Relaxed crystal structures

ZnBe4Te5 (I-4), relaxed in r2SCAN+rVV10:
{"group": "I-4", "cell": {"a": 9.045, "c": 5.729}, "sites": [["Zn", "2a", 0, 0, 0], ["Be", "8g", 0.1966, 0.4005, 1.0011], ["Te", "8g", 0.1059, 0.2092, 0.2661], ["Te", "2d", 0, 0.5, 0.75]]}

ZnBeTe2 (R3m), relaxed in r2SCAN+rVV10:
{"group": "R3m", "cell": {"a": 4.145, "c": 20.375}, "sites": [["Zn", "3a", 0, 0, 0], ["Be", "3a", 0, 0, 0.4988], ["Te", "3a", 0, 0, 0.1286], ["Te", "3a", 0, 0, 0.6184]]}

ZnBe4PoTe4 (R3m), relaxed in r2SCAN+rVV10:
{"group": "R3m", "cell": {"a": 4.074, "c": 50.217}, "sites": [["Zn", "3a", 0, 0, 0], ["Be", "3a", 0, 0, 0.4006], ["Be", "3a", 0, 0, 0.7983], ["Be", "3a", 0, 0, 0.1959], ["Be", "3a", 0, 0, 0.5932], ["Te", "3a", 0, 0, 0.0518], ["Te", "3a", 0, 0, 0.4493], ["Te", "3a", 0, 0, 0.8469], ["Te", "3a", 0, 0, 0.2446], ["Po", "3a", 0, 0, 0.6435]]}

Zn2Be8PoTe9 (Pm), relaxed in r2SCAN+rVV10:
{"group": "Pm", "cell": {"a": 7.035, "b": 4.061, "c": 16.821, "beta": 98.02}, "sites": [["Zn", "1a", 0.007, 0, 0], ["Zn", "1b", 0.4939, 0.5, 0.0019], ["Be", "1a", 0.4012, 0, 0.2051], ["Be", "1b", 0.9017, 0.5, 0.2035], ["Be", "1a", 0.7998, 0, 0.3981], ["Be", "1b", 0.2994, 0.5, 0.399], ["Be", "1a", 0.1969, 0, 0.5929], ["Be", "1b", 0.6983, 0.5, 0.5921], ["Be", "1a", 0.5943, 0, 0.7839], ["Be", "1b", 0.0965, 0.5, 0.7881], ["Te", "1a", 0.0533, 0, 0.1567], ["Te", "1b", 0.5517, 0.5, 0.1581], ["Te", "1a", 0.4503, 0, 0.3517], ["Te", "1b", 0.9506, 0.5, 0.3505], ["Te", "1a", 0.8486, 0, 0.5446], ["Te", "1b", 0.3483, 0.5, 0.5456], ["Te", "1a", 0.2455, 0, 0.7397], ["Te", "1b", 0.7476, 0.5, 0.7387], ["Po", "1a", 0.6455, 0, 0.9348], ["Te", "1b", 0.1447, 0.5, 0.9347]]}

ZnBe4PoTe4 (R3m), relaxed in r2SCAN:
{"group": "R3m", "cell": {"a": 4.096, "c": 50.255}, "sites": [["Zn", "3a", 0, 0, 0], ["Be", "3a", 0, 0, 0.4011], ["Be", "3a", 0, 0, 0.7989], ["Be", "3a", 0, 0, 0.1965], ["Be", "3a", 0, 0, 0.5979], ["Te", "3a", 0, 0, 0.0523], ["Te", "3a", 0, 0, 0.4499], ["Te", "3a", 0, 0, 0.8477], ["Po", "3a", 0, 0, 0.2471], ["Te", "3a", 0, 0, 0.6462]]}

Zn3BePoTe3 (R3m), relaxed in r2SCAN+rVV10:
{"group": "R3m", "cell": {"a": 4.258, "c": 41.892}, "sites": [["Be", "3a", 0, 0, 0], ["Zn", "3a", 0, 0, 0.7466], ["Zn", "3a", 0, 0, 0.4974], ["Zn", "3a", 0, 0, 0.2536], ["Te", "3a", 0, 0, 0.0582], ["Te", "3a", 0, 0, 0.8092], ["Po", "3a", 0, 0, 0.5621], ["Te", "3a", 0, 0, 0.3162]]}

Zn2Be8PoTe9 (P1), relaxed in r2SCAN+rVV10:
{"group": "P1", "cell": {"a": 9.08, "b": 9.076, "c": 5.751, "alpha": 90.05, "beta": 90, "gamma": 90.05}, "sites": [["Zn", "1a", 0.998, 0.996, 0.995], ["Zn", "1a", 0.5, 0.5006, 0.5008], ["Be", "1a", 0.1991, 0.4055, 0.9952], ["Be", "1a", 0.8031, 0.6001, 0.0034], ["Be", "1a", 0.4012, 0.8034, 1.0014], ["Be", "1a", 0.5996, 0.1969, 1.0035], ["Be", "1a", 0.6969, 0.9004, 0.502], ["Be", "1a", 0.3089, 0.0966, 0.5087], ["Be", "1a", 0.8951, 0.3063, 0.5072], ["Be", "1a", 0.0996, 0.697, 0.4982], ["Po", "1a", 0.106, 0.2093, 0.268], ["Te", "1a", 0.8939, 0.7906, 0.2675], ["Te", "1a", 0.2104, 0.8924, 0.7357], ["Te", "1a", 0.7887, 0.1058, 0.7363], ["Te", "1a", 0.606, 0.7093, 0.7675], ["Te", "1a", 0.3964, 0.2916, 0.7678], ["Te", "1a", 0.7085, 0.3952, 0.2359], ["Te", "1a", 0.2916, 0.6068, 0.2352], ["Te", "1a", -0.0006, 0.5024, 0.7514], ["Te", "1a", 0.5013, -0.0006, 0.252]]}

Zn2Be8PoTe9 (Cm), relaxed in r2SCAN+rVV10:
{"group": "Cm", "cell": {"a": 21.14, "b": 4.059, "c": 11.508, "beta": 105.9}, "sites": [["Zn", "2a", 0, 0, 0.01], ["Zn", "2a", 0.3926, 0, 0.6861], ["Be", "2a", -0.0003, 0, 0.4895], ["Be", "2a", 0.1979, 0, 0.0948], ["Be", "2a", 0.1991, 0, 0.5978], ["Be", "2a", 0.3966, 0, 0.2], ["Be", "2a", 0.6031, 0, 0.3056], ["Be", "2a", 0.6031, 0, 0.7886], ["Be", "2a", 0.7954, 0, 0.3879], ["Be", "2a", 0.7955, 0, 0.9012], ["Po", "2a", 0.5032, 0, 0.8646], ["Te", "2a", 0.1063, 0, 0.1877], ["Te", "2a", 0.0988, 0, 0.6648], ["Te", "2a", 0.296, 0, 0.2675], ["Te", "2a", 0.2931, 0, 0.7786], ["Te", "2a", 0.5, 0, 0.3676], ["Te", "2a", 0.6963, 0, 0.9713], ["Te", "2a", 0.7018, 0, 0.4776], ["Te", "2a", 0.8925, 0, 0.0776], ["Te", "2a", 0.8969, 0, 0.549]]}
